Relaxed structures: Fd-3m La2Zr2O7(110) on Pbca ZnAs(010)

1 cell of La2Zr2O7(110) on 2 of ZnAs(010), with [1-10] along [001]; the film is strained by +5.0% and −1.2% in the plane and −1.2% along its normal. The learned potential PET-MAD placed the film on the substrate, for up to three pairs of terminations. DFT then relaxed up to 6 Å on each side of the interface, with the rest of the substrate held and the rest of the film rigid, and the same atoms of each slab alone.

The interface (56 As, 20 La, 70 O, 56 Zn and 20 Zr atoms), relaxed in r2SCAN+rVV10:
222
Lattice="0 7.5307 0 -11.3219 0 0 0 0 57.6" pbc="T T F"
As -9.291 0.744 6.615
As -3.63 0.744 6.615
As -6.458 3.019 6.615
As -0.797 3.019 6.615
Zn -8.083 4.708 7.303
Zn -2.422 4.708 7.303
Zn -10.914 6.588 7.297
Zn -5.253 6.588 7.297
As -10.535 4.324 7.958
As -4.874 4.324 7.958
As -7.705 6.973 7.957
As -2.044 6.973 7.957
Zn -5.723 1.324 8.25
Zn -0.062 1.324 8.25
Zn -8.55 2.435 8.25
Zn -2.889 2.435 8.25
Zn -5.845 4.753 10.182
Zn -0.184 4.753 10.182
Zn -8.674 6.544 10.184
Zn -3.013 6.544 10.184
As -10.53 0.77 10.491
As -4.869 0.77 10.491
As -7.699 2.996 10.492
As -2.038 2.996 10.492
As -9.269 4.53 11.534
As -3.608 4.53 11.534
As -6.438 6.766 11.534
As -0.777 6.766 11.534
Zn -8.271 1.005 11.836
Zn -2.61 1.005 11.836
Zn -11.102 2.761 11.836
Zn -5.441 2.761 11.836
Zn -8.271 4.77 13.772
Zn -2.61 4.77 13.772
Zn -11.102 6.526 13.772
Zn -5.441 6.526 13.772
As -9.269 0.765 14.074
As -3.608 0.765 14.074
As -6.438 3.001 14.074
As -0.777 3.001 14.074
As -10.545 4.53 15.142
As -4.884 4.53 15.142
As -7.714 6.766 15.142
As -2.053 6.766 15.142
Zn -5.881 1.005 15.444
Zn -0.22 1.005 15.444
Zn -8.712 2.761 15.444
Zn -3.051 2.761 15.444
Zn -5.881 4.77 17.379
Zn -0.22 4.77 17.379
Zn -8.712 6.526 17.379
Zn -3.051 6.526 17.379
As -10.545 0.765 17.681
As -4.884 0.765 17.681
As -7.714 3.001 17.681
As -2.053 3.001 17.681
As -9.269 4.53 18.749
As -3.608 4.53 18.749
As -6.438 6.766 18.749
As -0.777 6.766 18.749
Zn -8.271 1.005 19.051
Zn -2.61 1.005 19.051
Zn -11.102 2.761 19.051
Zn -5.441 2.761 19.051
Zn -8.271 4.77 20.986
Zn -2.61 4.77 20.986
Zn -11.102 6.526 20.986
Zn -5.441 6.526 20.986
As -9.269 0.765 21.289
As -3.608 0.765 21.289
As -6.438 3.001 21.289
As -0.777 3.001 21.289
As -10.545 4.53 22.356
As -4.884 4.53 22.356
As -7.714 6.766 22.356
As -2.053 6.766 22.356
Zn -5.881 1.005 22.659
Zn -0.22 1.005 22.659
Zn -8.712 2.761 22.659
Zn -3.051 2.761 22.659
Zn -5.881 4.77 24.594
Zn -0.22 4.77 24.594
Zn -8.712 6.526 24.594
Zn -3.051 6.526 24.594
As -10.545 0.765 24.896
As -4.884 0.765 24.896
As -7.714 3.001 24.896
As -2.053 3.001 24.896
As -6.417 6.753 25.927
As -9.268 4.521 26
As -3.624 4.522 25.953
As -0.787 6.764 25.966
Zn -8.24 0.99 26.178
Zn -11.121 2.785 26.248
Zn -2.667 1 26.31
Zn -5.5 2.757 26.337
Zn -2.725 5.156 28.161
Zn -11.088 6.243 28.18
Zn -5.465 6.523 28.188
As -9.244 0.561 28.336
Zn -8.496 4.639 28.395
As -0.799 3.154 28.508
As -6.484 3.091 28.616
As -3.613 0.614 28.659
Zn -0.379 0.913 29.194
Zn -3.181 2.903 29.234
As -7.532 6.784 29.434
As -4.858 4.58 29.723
Zn -9.267 2.424 29.845
As -10.616 4.522 29.893
As -1.966 6.765 29.867
Zn -5.805 1.21 30.047
O -8.879 1.92 31.653
La -7.41 4.156 31.921
O -6.04 1.542 32.024
O -8.978 5.998 31.998
Zr -7.805 0.123 32.087
O -6.325 6.288 32.523
O -5.495 3.909 33.545
O -3.976 0.131 33.761
Zr -4.903 1.938 33.817
La -10.438 2.103 33.795
O -8.812 3.9 33.818
O -0.708 3.928 33.819
La -10.462 5.779 33.788
O -0.366 0.195 33.884
O -8.58 0.328 33.908
Zr -4.912 5.862 33.937
O -3.348 2.401 35.132
O -6.204 1.705 35.293
O -3.331 5.468 35.255
O -6.197 6.087 35.436
La -1.954 0.162 35.491
Zr -1.849 3.929 35.547
Zr -7.675 0.164 35.751
La -7.731 3.928 35.775
O -0.521 2.382 36.039
O -8.994 6.134 36.022
O -8.961 1.731 36.102
O -0.538 5.473 36.06
O -6.686 0.175 37.564
O -3.349 0.166 37.565
O -0.017 0.166 37.568
Zr -10.426 2.052 37.564
La -4.766 2.05 37.565
O -9.513 3.936 37.564
O -6.183 3.936 37.564
O -2.85 3.922 37.565
Zr -10.427 5.816 37.565
La -4.766 5.816 37.564
O -9.01 1.719 39.119
O -0.522 2.383 39.116
O -0.515 5.481 39.12
O -9.015 6.149 39.118
Zr -7.597 0.169 39.448
La -1.935 0.17 39.447
La -7.596 3.934 39.446
Zr -1.935 3.934 39.448
O -6.175 1.716 39.776
O -3.355 2.388 39.779
O -3.348 5.487 39.776
O -6.183 6.147 39.777
O -8.511 0.156 41.331
O -3.852 0.17 41.33
O -0.522 0.171 41.33
La -10.427 2.051 41.33
Zr -4.766 2.051 41.331
O -9.01 3.931 41.33
O -5.678 3.932 41.334
O -1.025 3.941 41.33
La -10.427 5.816 41.33
Zr -4.765 5.817 41.33
O -6.176 1.716 42.886
O -3.354 2.384 42.883
O -3.349 5.484 42.885
O -6.183 6.149 42.882
Zr -7.596 0.169 43.213
La -1.935 0.169 43.212
La -7.596 3.935 43.213
Zr -1.936 3.934 43.213
O -9.009 1.722 43.542
O -0.522 2.382 43.542
O -0.514 5.481 43.542
O -9.016 6.153 43.544
O -6.686 0.175 45.096
O -3.349 0.166 45.096
O -0.017 0.166 45.099
Zr -10.426 2.052 45.095
La -4.766 2.05 45.096
O -9.513 3.936 45.095
O -6.183 3.936 45.096
O -2.85 3.922 45.096
Zr -10.427 5.816 45.096
La -4.766 5.816 45.095
O -8.977 1.732 46.601
O -0.502 2.411 46.61
O -0.499 5.454 46.616
O -8.975 6.137 46.601
La -7.769 3.935 46.808
Zr -7.662 0.171 46.895
Zr -1.843 3.931 47.13
La -1.97 0.172 47.193
O -6.214 1.763 47.268
O -6.214 6.107 47.262
O -3.324 5.483 47.441
O -3.32 2.382 47.452
O -8.57 0.165 48.76
O -0.326 0.168 48.767
Zr -4.941 1.957 48.788
O -8.743 3.935 48.841
Zr -4.938 5.908 48.781
O -3.971 0.168 48.928
La -10.403 2.077 48.906
O -0.667 3.93 48.884
La -10.404 5.791 48.898
O -5.307 3.935 49.211
O -6.267 1.621 50.295
O -6.269 6.24 50.287
Zr -7.819 0.17 50.564
La -7.442 3.951 50.661
O -8.928 1.875 50.909
O -8.915 5.98 50.91

The strained slab of Fd-3m La2Zr2O7(110) alone (20 La, 70 O and 20 Zr atoms), relaxed in r2SCAN+rVV10:
110
Lattice="0 7.5307 0 -11.3219 0 0 0 0 33.6" pbc="T T F"
O -8.88 1.921 7.233
O -8.873 6.014 7.232
La -7.434 3.978 7.472
Zr -7.791 0.207 7.562
O -6.231 1.66 7.831
O -6.232 6.277 7.835
O -5.299 3.969 8.923
O -3.94 0.202 9.208
La -10.385 2.114 9.229
La -10.386 5.824 9.235
O -0.316 0.203 9.332
Zr -4.909 1.995 9.342
O -8.758 3.969 9.294
O -0.63 3.968 9.259
Zr -4.908 5.942 9.346
O -8.533 0.204 9.367
O -3.287 2.418 10.678
O -3.291 5.519 10.686
O -6.191 1.808 10.86
O -6.191 6.132 10.863
La -1.933 0.203 10.951
Zr -1.819 3.967 11.002
Zr -7.632 0.204 11.237
La -7.726 3.969 11.305
O -8.952 1.762 11.526
O -0.478 2.432 11.511
O -0.479 5.504 11.51
O -8.951 6.178 11.525
O -11.308 0.202 13.039
O -6.655 0.211 13.035
O -3.318 0.201 13.036
Zr -10.395 2.087 13.035
La -4.735 2.086 13.036
O -9.482 3.971 13.035
O -6.152 3.971 13.035
O -2.819 3.957 13.036
Zr -10.396 5.852 13.036
La -4.735 5.852 13.035
O -8.979 1.754 14.59
O -0.491 2.419 14.587
O -0.484 5.517 14.591
O -8.984 6.185 14.589
Zr -7.566 0.204 14.918
La -1.904 0.205 14.918
La -7.565 3.97 14.917
Zr -1.904 3.97 14.919
O -6.144 1.751 15.247
O -3.324 2.424 15.25
O -3.318 5.523 15.247
O -6.152 6.183 15.248
O -8.48 0.192 16.802
O -3.821 0.205 16.8
O -0.491 0.206 16.801
La -10.396 2.086 16.8
Zr -4.735 2.086 16.802
O -8.979 3.966 16.801
O -5.647 3.967 16.804
O -0.994 3.976 16.801
La -10.396 5.851 16.801
Zr -4.734 5.853 16.801
O -6.145 1.752 18.357
O -3.323 2.419 18.354
O -3.318 5.52 18.356
O -6.152 6.184 18.353
Zr -7.565 0.204 18.684
La -1.904 0.204 18.683
La -7.565 3.97 18.684
Zr -1.905 3.969 18.684
O -8.979 1.758 19.013
O -0.491 2.417 19.014
O -0.483 5.516 19.013
O -8.985 6.189 19.015
O -11.308 0.202 20.57
O -6.655 0.211 20.567
O -3.318 0.201 20.567
Zr -10.395 2.087 20.566
La -4.735 2.086 20.567
O -9.482 3.971 20.566
O -6.152 3.971 20.567
O -2.819 3.957 20.567
Zr -10.396 5.852 20.567
La -4.735 5.852 20.566
O -8.946 1.767 22.072
O -0.471 2.447 22.081
O -0.468 5.489 22.087
O -8.944 6.172 22.072
La -7.739 3.97 22.279
Zr -7.631 0.206 22.366
Zr -1.812 3.966 22.601
La -1.94 0.207 22.663
O -6.184 1.798 22.739
O -6.183 6.143 22.733
O -3.289 2.418 22.923
O -3.293 5.518 22.912
O -8.539 0.201 24.231
O -0.295 0.203 24.238
Zr -4.91 1.992 24.259
O -8.712 3.97 24.312
Zr -4.907 5.944 24.252
O -3.94 0.203 24.399
La -10.372 2.112 24.377
O -0.637 3.965 24.355
La -10.373 5.827 24.369
O -5.276 3.97 24.682
O -6.237 1.657 25.765
O -6.238 6.275 25.758
Zr -7.788 0.206 26.035
La -7.411 3.986 26.132
O -8.897 1.91 26.38
O -8.884 6.015 26.381
